Relaxed structures from a DFT study of these cases:
- Al on Ga's site with added H near the interface of amorphous HfO2 on amorphous InGaZnO4
- Al on Ga's site near the interface of amorphous HfO2 on amorphous InGaZnO4

They can include metastable forms and reference structures, such as a clean host or a free molecule. Learned potentials proposed many of the starting structures, and made any amorphous part.

A periodic cell (AlGa19Hf40In20O160Zn20, charge -1, net moment 1 μB), relaxed in r2SCAN:
260
Lattice="11 0 0 0 11 0 0 0 26.3517" pbc="T T T"
O 7.883 1.06 0.045
O 6.058 8.398 0.098
In 1.726 9.315 0.237
O 4.377 5.71 0.422
O 5.181 0.087 0.454
Ga 0.861 4.341 0.711
O 3.444 8.268 0.659
In 9.547 2.158 0.905
O 10.364 5.593 0.867
Zn 5.237 2.03 0.998
O 0.217 7.957 1.115
O 7.624 9.794 1.522
Zn 6.977 7.506 1.6
O 7.18 5.434 1.691
In 4.844 9.575 1.82
O 0.742 10.298 1.839
In 1.878 1.048 1.912
In 9.693 9.567 1.865
O 0.73 2.839 1.967
O 1.84 5.369 1.975
Zn 7.273 0.611 2.074
O 3.654 2.162 2.188
Ga 8.996 5.522 2.232
In 3.649 6.598 2.207
O 6.63 2.433 2.341
O 8.789 7.472 2.293
Ga 0.665 6.778 2.478
O 9.263 0.851 2.645
O 9.223 3.669 2.642
O 5.361 7.76 2.787
O 3.199 10.454 2.821
Zn 2.962 3.782 2.908
Zn 6.208 4.215 2.934
O 1.999 7.837 3.124
O 5.843 10.87 3.394
O 4.51 4.9 3.453
O 10.46 5.942 3.632
Ga 1.615 9.624 3.583
Zn 4.226 0.945 3.715
In 0.101 3.849 3.793
Zn 8.157 2.459 3.865
O 10.343 9.297 3.926
O 1.22 0.627 4.091
O 7.664 6.004 4.522
In 9.126 7.614 4.525
In 10.192 0.38 4.611
O 1.993 4.011 4.581
In 5.783 7.206 4.771
Ga 6.83 10.399 4.847
O 6.765 3.299 5.011
O 3.666 6.819 4.963
O 7.296 8.672 4.98
O 8.164 0.7 5.227
O 10.186 2.647 5.2
O 3.732 1.746 5.387
O 2.076 9.45 5.436
In 3.656 4.801 5.57
Ga 7.271 4.83 5.889
In 2.019 0.639 6.098
Zn 5.418 2.191 6.069
Ga 2.996 8.02 6.135
O 5.967 0.102 6.334
O 5.646 5.619 6.332
O 9.916 7.539 6.483
O 10.965 10.753 6.516
O 4.759 8.475 6.722
Zn 0.385 8.817 6.802
Ga 10.623 3.08 6.949
Ga 7.733 0.992 7.092
O 0.074 4.792 7.435
O 8.342 4.911 7.392
O 1.819 7.465 7.42
Ga 4.875 10.149 7.48
O 0.989 1.946 7.614
O 3.271 4.52 7.603
Ga 9.761 6.124 7.603
O 6.455 2.265 7.702
Zn 5.556 6.97 7.749
O 3.14 10.741 7.718
O 9.186 2.183 7.774
Zn 1.736 5.64 8.107
O 8.457 10.607 8.075
In 10.395 0.417 8.466
O 7.208 7.274 8.703
In 7.787 3.489 8.923
O 0.587 9.549 8.874
O 5.738 10.412 9.062
Zn 2.003 2.304 9.175
Ga 4.196 4.546 9.278
O 4.51 6.456 9.289
O 10.279 6.699 9.349
In 7.571 9.198 9.279
Ga 2.371 10.017 9.26
Zn 5.49 1.402 9.435
O 3.92 2.683 9.556
O 6.087 4.481 10.034
O 3.623 8.911 10.013
O 2.382 5.431 10.132
Ga 10.915 8.35 10.129
O 2.136 0.479 10.305
O 7.166 1.971 10.275
O 10.08 0.935 10.449
O 9.039 3.972 10.567
In 6.331 6.598 10.566
Ga 3.139 7.16 10.582
O 9.278 9.039 10.644
Ga 9.636 5.696 10.777
O 1.32 2.775 10.956
O 6.481 8.771 11.11
Ga 4.918 9.852 11.094
O 1.388 7.933 11.179
In 8.263 0.609 11.347
O 5.063 0.681 11.316
Zn 0.632 0.546 11.582
In 3.377 1.837 11.569
Ga 1.701 4.424 11.641
O 8.188 6.424 11.637
Zn 6.731 3.308 11.708
O 10.993 5.219 11.92
O 4.542 6.754 11.914
O 3.496 3.919 12.128
In 9.864 3.193 12.401
In 8.59 8.425 12.581
O 0.336 9.905 12.62
O 4.229 9.418 12.776
O 7.918 2.14 12.886
Ga 4.467 5.214 12.886
Al 1.036 8.309 13.002
O 8.102 10.487 13.056
O 10.784 1.544 13.212
O 6.182 4.504 13.154
O 2.657 1.018 13.336
O 1.968 6.726 13.444
O 10.439 7.507 13.373
Zn 5.509 8.226 13.453
O 1.2 3.921 13.591
Zn 7.759 5.76 13.692
O 7.208 7.596 13.852
Zn 10.263 10.699 13.945
O 9.389 4.571 13.972
Hf 0.213 5.712 14.117
Zn 3.265 10.311 14.138
Hf 1.431 2.124 14.453
Hf 7.434 0.959 14.625
O 4.239 5.501 14.714
O 1.817 8.849 14.696
O 5.659 2.248 15.071
Hf 2.967 7.13 15.24
O 4.697 8.197 15.298
Hf 5.659 4.227 15.395
O 8.981 10.874 15.407
O 0.683 0.319 15.528
O 8.441 2.348 15.718
O 7.337 5.186 15.665
O 6.094 10.822 15.718
O 2.886 2.608 15.844
O 1.639 5.648 15.822
O 0.102 2.798 15.927
O 10.186 6.012 15.901
O 3.359 10.706 16.049
Hf 9.184 4.261 16.181
Hf 4.521 1.25 16.514
Hf 10.018 1.156 16.574
Hf 5.821 9.028 16.747
Hf 1.308 9.73 16.697
O 7.507 8.055 16.915
O 2.393 7.852 17.116
O 10.796 8.259 17.117
O 5.378 4.274 17.333
Hf 0.59 6.41 17.432
Hf 1.762 3.35 17.466
O 10.879 4.338 17.645
O 10.477 10.599 17.828
O 5.08 7.396 17.898
O 5.845 1.463 18.029
O 8.302 4.613 17.951
Hf 6.737 6.1 18.137
Hf 9.033 8.756 18.125
O 9.328 1.983 18.297
O 3.464 2.273 18.26
O 2.248 10.262 18.337
O 2.108 5.143 18.544
O 5.099 9.914 18.507
O 1.02 1.974 18.64
O 7.958 10.405 18.561
Hf 3.539 8.495 18.997
Hf 5.21 3.209 19.145
O 8.11 7.181 19.182
Hf 9.82 3.786 19.295
O 10.583 6.125 19.309
Hf 9.658 0.426 19.637
Hf 6.303 0.243 19.738
Hf 2.549 0.838 19.671
O 5.834 5.29 19.69
O 1.658 7.771 19.674
O 9.97 8.912 19.968
O 6.838 2.501 20.154
O 4.553 1.266 20.364
Hf 1.382 5.765 20.363
O 8.626 4.783 20.531
O 0.503 0.164 20.599
O 4.257 7.59 20.642
O 2.99 9.921 20.602
O 0.423 4.032 20.711
O 9.681 2.209 20.76
O 4.156 3.825 20.779
O 8.1 0.172 20.921
Hf 9.255 6.697 20.899
Hf 0.786 9.118 21.028
O 2.262 1.991 21.372
O 5.977 9.916 21.43
Hf 4.671 5.716 21.58
Hf 7.535 3.534 21.728
O 0.159 7.02 21.741
O 7.897 7.826 21.847
Hf 0.373 2.241 21.868
O 2.546 5.93 21.976
Hf 4.176 9.22 22.244
Hf 4.119 2.328 22.312
O 6.511 5.198 22.274
Hf 7.895 9.776 22.388
O 2.074 8.685 22.591
O 10.067 9.547 22.558
O 4.024 0.219 22.829
O 6.154 2.418 22.863
O 8.956 5.643 22.851
O 5.084 7.38 23.075
O 4.146 4.285 23.201
O 8.708 2.893 23.253
O 0.6 0.812 23.439
Hf 1.525 6.96 23.446
O 0.401 3.399 23.51
Hf 7.247 6.721 23.552
O 8.511 0.111 24.003
O 7.245 8.761 24.106
O 3.252 2.115 24.282
Hf 9.679 4.426 24.345
Hf 10.393 10.412 24.368
O 3.962 9.262 24.496
O 6.115 0.309 24.556
Hf 7.302 1.999 24.576
O 0.091 6.02 24.595
O 2.95 6.337 24.689
Hf 4.117 0.237 24.861
O 5.89 5.836 24.874
O 0.609 8.625 24.878
Hf 1.192 2.058 24.995
Hf 3.992 4.346 25.169
O 8.483 6.356 25.247
Hf 4.581 7.416 25.312
O 8.215 3.623 25.593
O 5.556 3.059 25.716
Hf 7.265 10.027 25.784
O 10.788 0.799 25.907
O 10.729 3.336 25.911
Hf 10.15 7.273 25.867
O 9.295 9.249 25.897
O 2.246 3.69 25.994
O 2.375 0.384 26.099
Zn 6.832 4.832 26.252

A periodic cell (AlGa19Hf40In20O160Zn20), relaxed in r2SCAN:
260
Lattice="11 0 0 0 11 0 0 0 26.3517" pbc="T T T"
O 7.873 1.052 0.057
O 6.053 8.403 0.11
In 1.722 9.321 0.235
O 4.38 5.713 0.436
O 5.18 0.091 0.465
Ga 0.875 4.344 0.716
O 3.436 8.271 0.668
In 9.532 2.169 0.889
O 10.386 5.609 0.893
Zn 5.234 2.031 0.993
O 0.205 7.974 1.122
O 7.631 9.787 1.534
Zn 6.978 7.507 1.6
O 7.183 5.435 1.69
In 4.841 9.572 1.82
In 1.883 1.051 1.906
In 9.696 9.566 1.864
O 0.742 10.305 1.853
O 0.752 2.85 1.984
O 1.846 5.37 1.99
Zn 7.266 0.607 2.067
O 3.658 2.163 2.197
Ga 8.997 5.523 2.237
In 3.641 6.606 2.207
O 8.784 7.465 2.316
O 6.619 2.433 2.355
Ga 0.652 6.776 2.471
O 9.226 3.675 2.643
O 9.251 0.877 2.657
O 5.358 7.756 2.792
O 3.201 10.456 2.83
Zn 2.954 3.783 2.905
Zn 6.189 4.22 2.9
O 1.985 7.835 3.13
O 5.847 10.868 3.401
O 4.509 4.892 3.474
O 10.462 5.941 3.647
Ga 1.618 9.625 3.579
Zn 4.232 0.947 3.713
Zn 8.147 2.458 3.844
In 0.102 3.852 3.792
O 10.327 9.304 3.933
O 1.222 0.632 4.1
O 7.662 5.996 4.538
In 9.122 7.612 4.527
In 10.191 0.387 4.605
O 1.993 4.004 4.592
In 5.785 7.191 4.765
Ga 6.835 10.388 4.848
O 6.778 3.274 5.035
O 3.669 6.826 4.96
O 7.288 8.659 4.994
O 8.17 0.68 5.241
O 10.192 2.651 5.203
O 3.742 1.742 5.395
O 2.074 9.451 5.436
In 3.642 4.813 5.566
Ga 7.265 4.816 5.896
In 2.022 0.635 6.094
Zn 5.434 2.167 6.066
Ga 2.994 8.022 6.132
O 5.97 0.091 6.336
O 5.637 5.604 6.332
O 9.91 7.531 6.486
O 10.964 10.748 6.512
O 4.755 8.469 6.728
Zn 0.382 8.81 6.793
Ga 10.626 3.074 6.949
Ga 7.735 0.979 7.095
O 0.068 4.785 7.446
O 8.338 4.901 7.399
O 1.813 7.454 7.405
Ga 4.874 10.143 7.48
O 0.995 1.94 7.605
O 3.269 4.518 7.593
Ga 9.755 6.117 7.605
O 6.46 2.252 7.709
Zn 5.549 6.961 7.745
O 3.14 10.735 7.714
O 9.19 2.173 7.773
Zn 1.732 5.637 8.111
O 8.456 10.6 8.087
In 10.399 0.404 8.456
O 7.201 7.266 8.695
In 7.794 3.47 8.928
O 0.587 9.539 8.864
O 5.741 10.408 9.056
Zn 2.004 2.3 9.168
Ga 4.197 4.541 9.271
O 4.508 6.444 9.283
O 10.264 6.7 9.347
In 7.562 9.188 9.273
Ga 2.369 10.012 9.258
Zn 5.494 1.398 9.442
O 3.922 2.683 9.546
O 6.096 4.472 10.016
O 3.621 8.905 10.003
O 2.373 5.433 10.12
Ga 10.906 8.352 10.126
O 2.131 0.479 10.29
O 7.177 1.951 10.28
O 10.1 0.924 10.43
O 9.027 3.97 10.576
In 6.325 6.592 10.566
Ga 3.134 7.156 10.579
O 9.268 9.046 10.632
Ga 9.625 5.696 10.778
O 1.325 2.78 10.942
O 6.474 8.767 11.093
Ga 4.913 9.847 11.093
O 1.381 7.933 11.167
O 5.042 0.677 11.3
In 8.308 0.633 11.364
Zn 0.643 0.546 11.586
In 3.369 1.844 11.566
Ga 1.695 4.428 11.637
O 8.18 6.433 11.627
Zn 6.753 3.317 11.706
O 10.987 5.22 11.912
O 4.537 6.75 11.9
O 3.49 3.926 12.118
In 9.878 3.213 12.425
In 8.59 8.434 12.578
O 0.316 9.896 12.603
O 4.225 9.415 12.772
O 7.933 2.155 12.886
Ga 4.465 5.216 12.884
Al 1.031 8.305 12.995
O 8.061 10.488 13.032
O 6.181 4.512 13.139
O 10.782 1.538 13.193
O 2.638 1.011 13.319
O 1.964 6.724 13.432
O 10.431 7.506 13.361
Zn 5.512 8.242 13.467
O 1.179 3.914 13.58
Zn 7.751 5.767 13.703
O 7.209 7.604 13.846
O 9.382 4.585 13.973
Zn 10.295 10.696 13.964
Hf 0.21 5.717 14.122
Zn 3.261 10.312 14.136
Hf 1.429 2.122 14.458
Hf 7.427 0.958 14.621
O 4.237 5.505 14.708
O 1.812 8.85 14.683
O 5.652 2.25 15.065
Hf 2.964 7.136 15.235
O 4.694 8.202 15.3
Hf 5.652 4.227 15.399
O 8.979 10.875 15.385
O 0.676 0.317 15.518
O 8.431 2.346 15.718
O 7.332 5.184 15.662
O 6.091 10.822 15.717
O 2.881 2.611 15.838
O 1.633 5.655 15.813
O 0.09 2.794 15.92
O 10.181 6.013 15.903
O 3.349 10.713 16.043
Hf 9.179 4.26 16.187
Hf 4.521 1.249 16.514
Hf 10.006 1.156 16.573
Hf 1.304 9.729 16.702
Hf 5.823 9.027 16.754
O 7.507 8.052 16.918
O 2.39 7.855 17.109
O 10.795 8.258 17.12
O 5.371 4.272 17.333
Hf 0.589 6.409 17.434
Hf 1.76 3.348 17.47
O 10.877 4.336 17.642
O 10.475 10.6 17.822
O 5.078 7.396 17.899
O 5.843 1.462 18.029
O 8.299 4.616 17.954
Hf 6.737 6.102 18.145
Hf 9.032 8.754 18.13
O 9.327 1.986 18.296
O 3.462 2.27 18.257
O 2.246 10.26 18.338
O 2.106 5.141 18.541
O 5.097 9.914 18.508
O 1.018 1.972 18.643
O 7.958 10.405 18.559
Hf 3.539 8.492 18.999
Hf 5.206 3.205 19.146
O 8.108 7.181 19.189
Hf 9.821 3.789 19.3
O 10.582 6.119 19.312
Hf 9.657 0.428 19.636
Hf 6.302 0.243 19.74
Hf 2.549 0.837 19.672
O 5.834 5.285 19.694
O 1.659 7.767 19.671
O 9.972 8.909 19.971
O 6.834 2.495 20.154
O 4.55 1.265 20.364
Hf 1.383 5.762 20.365
O 8.628 4.783 20.541
O 0.5 0.163 20.603
O 4.258 7.589 20.646
O 2.987 9.918 20.604
O 0.426 4.028 20.714
O 9.679 2.21 20.761
O 4.155 3.823 20.783
O 8.101 0.168 20.921
Hf 9.256 6.7 20.904
Hf 0.789 9.116 21.028
O 2.261 1.988 21.375
O 5.976 9.917 21.434
Hf 4.672 5.713 21.582
Hf 7.529 3.531 21.726
O 0.163 7.019 21.743
Hf 0.373 2.236 21.868
O 7.892 7.826 21.852
O 2.547 5.927 21.98
Hf 4.176 9.217 22.245
Hf 4.116 2.326 22.313
O 6.513 5.196 22.28
Hf 7.891 9.776 22.391
O 2.074 8.683 22.595
O 10.062 9.547 22.565
O 4.022 0.216 22.833
O 6.152 2.412 22.867
O 8.961 5.655 22.863
O 5.084 7.38 23.082
O 4.148 4.282 23.206
O 8.7 2.901 23.257
O 0.601 0.812 23.447
Hf 1.529 6.956 23.445
O 0.397 3.396 23.514
Hf 7.247 6.72 23.554
O 8.507 0.116 24.009
O 7.249 8.758 24.115
O 3.251 2.113 24.287
Hf 9.684 4.422 24.343
Hf 10.391 10.415 24.367
O 3.956 9.26 24.504
O 6.113 0.303 24.563
Hf 7.299 1.993 24.576
O 0.095 6.019 24.602
O 2.952 6.335 24.697
Hf 4.115 0.236 24.862
O 5.889 5.835 24.881
O 0.607 8.629 24.882
Hf 1.194 2.063 24.997
Hf 4 4.348 25.173
O 8.483 6.344 25.267
Hf 4.579 7.417 25.314
O 8.236 3.601 25.617
O 5.566 3.06 25.72
Hf 7.266 10.022 25.788
O 10.784 0.81 25.916
O 10.742 3.35 25.922
Hf 10.152 7.274 25.866
O 9.295 9.251 25.903
O 2.26 3.686 26.007
O 2.373 0.385 26.111
Zn 6.859 4.838 26.24

A periodic cell (AlGa19Hf40In20O160Zn20), relaxed in HSE06:
260
Lattice="11 0 0 0 11 0 0 0 26.3517" pbc="T T T"
O 7.903 1.083 0.058
O 6.057 8.424 0.111
In 1.716 9.331 0.243
O 4.362 5.739 0.426
O 5.19 0.102 0.479
Ga 0.861 4.335 0.714
O 3.431 8.293 0.66
In 9.58 2.124 0.913
O 10.394 5.615 0.876
Zn 5.228 2.039 1.006
O 0.19 7.98 1.124
O 7.675 9.8 1.511
Zn 6.968 7.481 1.583
O 7.187 5.418 1.676
In 4.846 9.572 1.808
In 1.888 1.041 1.913
In 9.703 9.528 1.875
O 0.742 10.3 1.862
O 0.751 2.836 1.983
O 1.842 5.367 1.979
Zn 7.272 0.607 2.061
O 3.642 2.158 2.209
Ga 9.003 5.513 2.211
In 3.632 6.615 2.189
O 8.77 7.446 2.318
O 6.599 2.422 2.389
Ga 0.648 6.768 2.459
O 9.239 3.675 2.63
O 9.248 0.896 2.685
O 5.348 7.752 2.775
O 3.21 10.45 2.816
Zn 2.958 3.791 2.903
Zn 6.197 4.224 2.915
O 1.983 7.829 3.107
O 5.862 10.842 3.398
O 4.506 4.907 3.471
O 10.463 5.93 3.629
Ga 1.646 9.621 3.569
Zn 4.247 0.935 3.707
Zn 8.16 2.456 3.843
In 0.102 3.849 3.789
O 10.281 9.29 3.933
O 1.218 0.605 4.104
O 7.648 5.982 4.54
In 9.101 7.59 4.523
In 10.193 0.362 4.606
O 1.991 4.017 4.584
In 5.78 7.174 4.74
Ga 6.84 10.37 4.852
O 6.792 3.266 5.05
O 3.675 6.846 4.955
O 7.269 8.636 4.986
O 10.207 2.644 5.195
O 8.181 0.647 5.257
O 3.75 1.693 5.402
O 2.075 9.442 5.42
In 3.62 4.851 5.554
Ga 7.253 4.814 5.906
In 2.024 0.611 6.089
Zn 5.444 2.147 6.067
Ga 2.998 8.031 6.135
O 5.978 0.073 6.337
O 5.629 5.613 6.315
O 9.9 7.49 6.47
O 10.964 10.725 6.51
O 4.742 8.469 6.739
Zn 0.367 8.781 6.782
Ga 10.631 3.046 6.945
Ga 7.739 0.957 7.101
O 0.059 4.758 7.448
O 8.322 4.89 7.411
O 1.803 7.433 7.374
Ga 4.872 10.14 7.481
O 0.997 1.914 7.592
O 3.28 4.529 7.574
Ga 9.752 6.089 7.604
O 6.474 2.229 7.714
Zn 5.539 6.96 7.742
O 3.13 10.708 7.707
O 9.196 2.156 7.774
Zn 1.729 5.623 8.104
O 8.452 10.584 8.1
In 10.394 0.374 8.444
O 7.176 7.281 8.705
In 7.797 3.447 8.931
O 0.585 9.515 8.864
O 5.738 10.401 9.051
Zn 2.013 2.272 9.157
Ga 4.2 4.54 9.258
O 4.501 6.434 9.285
O 10.245 6.672 9.349
In 7.551 9.187 9.287
Ga 2.362 10 9.257
Zn 5.497 1.39 9.453
O 3.924 2.692 9.539
O 6.103 4.476 10.004
O 3.605 8.899 10.018
O 2.367 5.431 10.118
Ga 10.9 8.327 10.119
O 2.13 0.472 10.277
O 7.177 1.947 10.293
O 10.099 0.884 10.409
O 8.997 3.956 10.611
In 6.314 6.595 10.558
Ga 3.132 7.146 10.585
O 9.264 9.012 10.625
Ga 9.604 5.683 10.787
O 1.343 2.77 10.932
O 6.461 8.767 11.09
Ga 4.9 9.842 11.098
O 1.37 7.92 11.164
O 5.008 0.671 11.288
In 8.332 0.669 11.379
Zn 0.642 0.551 11.575
In 3.36 1.852 11.556
Ga 1.687 4.418 11.624
O 8.161 6.43 11.624
Zn 6.779 3.351 11.7
O 10.976 5.206 11.907
O 4.533 6.736 11.892
O 3.475 3.925 12.13
In 9.869 3.236 12.469
In 8.592 8.441 12.564
O 0.325 9.9 12.602
O 4.235 9.421 12.783
O 7.938 2.168 12.896
Ga 4.455 5.213 12.887
Al 1.023 8.308 12.989
O 8.078 10.502 13.016
O 10.782 1.555 13.184
O 6.171 4.518 13.151
O 2.634 1.029 13.309
O 10.426 7.511 13.35
O 1.958 6.738 13.435
Zn 5.525 8.265 13.486
O 1.163 3.921 13.583
Zn 7.737 5.789 13.713
O 7.229 7.633 13.841
O 9.38 4.607 13.984
Zn 10.307 10.709 13.962
Hf 0.214 5.73 14.119
Zn 3.244 10.325 14.126
Hf 1.431 2.129 14.458
Hf 7.431 0.969 14.628
O 4.235 5.514 14.708
O 1.807 8.856 14.685
O 5.656 2.261 15.088
Hf 2.963 7.153 15.234
O 4.702 8.202 15.314
Hf 5.648 4.239 15.407
O 8.979 10.892 15.38
O 0.676 0.324 15.512
O 8.443 2.358 15.716
O 7.331 5.187 15.663
O 6.094 10.831 15.721
O 2.88 2.615 15.842
O 1.635 5.677 15.807
O 0.104 2.796 15.929
O 10.19 6.017 15.903
O 3.347 10.726 16.038
Hf 9.176 4.275 16.188
Hf 4.524 1.251 16.525
Hf 10.01 1.163 16.57
Hf 1.313 9.738 16.705
Hf 5.829 9.033 16.764
O 7.508 8.05 16.937
O 2.394 7.869 17.109
O 10.801 8.263 17.125
O 5.383 4.295 17.343
Hf 0.59 6.412 17.429
Hf 1.76 3.35 17.473
O 10.877 4.341 17.644
O 10.486 10.606 17.807
O 5.089 7.414 17.914
O 5.848 1.475 18.038
O 8.304 4.626 17.955
Hf 9.041 8.758 18.133
Hf 6.742 6.112 18.162
O 9.335 1.977 18.294
O 3.47 2.281 18.254
O 2.256 10.268 18.341
O 2.096 5.151 18.537
O 5.099 9.93 18.502
O 7.964 10.406 18.557
O 1.033 1.984 18.653
Hf 3.545 8.507 19.009
Hf 5.214 3.213 19.151
O 8.124 7.191 19.203
Hf 9.827 3.77 19.296
O 10.588 6.14 19.313
Hf 9.676 0.408 19.637
Hf 6.314 0.255 19.74
Hf 2.557 0.845 19.678
O 5.838 5.294 19.705
O 1.67 7.777 19.677
O 9.985 8.98 19.961
O 6.835 2.508 20.171
O 4.556 1.276 20.366
Hf 1.376 5.772 20.359
O 8.637 4.77 20.532
O 0.529 0.172 20.606
O 2.999 9.927 20.606
O 9.714 2.191 20.74
O 0.419 4.039 20.715
O 4.26 7.601 20.654
O 4.172 3.83 20.792
O 8.108 0.172 20.915
Hf 9.256 6.678 20.908
Hf 0.8 9.126 21.026
O 2.273 2.001 21.38
O 5.99 9.924 21.432
Hf 4.667 5.724 21.591
Hf 7.519 3.558 21.737
O 0.162 7.033 21.735
Hf 0.383 2.24 21.866
O 7.922 7.83 21.864
O 2.542 5.932 21.972
Hf 4.188 9.229 22.246
Hf 4.124 2.334 22.318
O 6.506 5.221 22.285
Hf 7.904 9.78 22.384
O 2.081 8.69 22.592
O 10.073 9.559 22.568
O 4.043 0.23 22.841
O 6.161 2.436 22.886
O 8.945 5.635 22.85
O 5.087 7.395 23.082
O 8.722 2.89 23.223
O 4.143 4.288 23.209
O 0.602 0.822 23.45
Hf 1.536 6.965 23.435
O 0.403 3.393 23.52
Hf 7.246 6.735 23.559
O 8.512 0.121 24.011
O 7.244 8.778 24.106
O 3.251 2.114 24.294
Hf 9.688 4.422 24.325
Hf 10.401 10.417 24.366
O 3.971 9.276 24.496
O 6.122 0.328 24.587
Hf 7.332 1.996 24.561
O 0.096 6.027 24.578
O 2.957 6.353 24.687
Hf 4.127 0.245 24.869
O 5.888 5.865 24.888
O 0.624 8.639 24.89
Hf 1.197 2.066 24.995
Hf 3.984 4.369 25.171
O 8.498 6.38 25.243
Hf 4.579 7.437 25.312
O 8.207 3.638 25.54
O 5.539 3.1 25.755
Hf 10.163 7.281 25.847
Hf 7.286 10.035 25.782
O 10.806 0.799 25.919
O 10.717 3.335 25.929
O 9.307 9.25 25.877
O 2.24 3.701 25.994
O 2.383 0.381 26.122
Zn 6.82 4.808 26.235
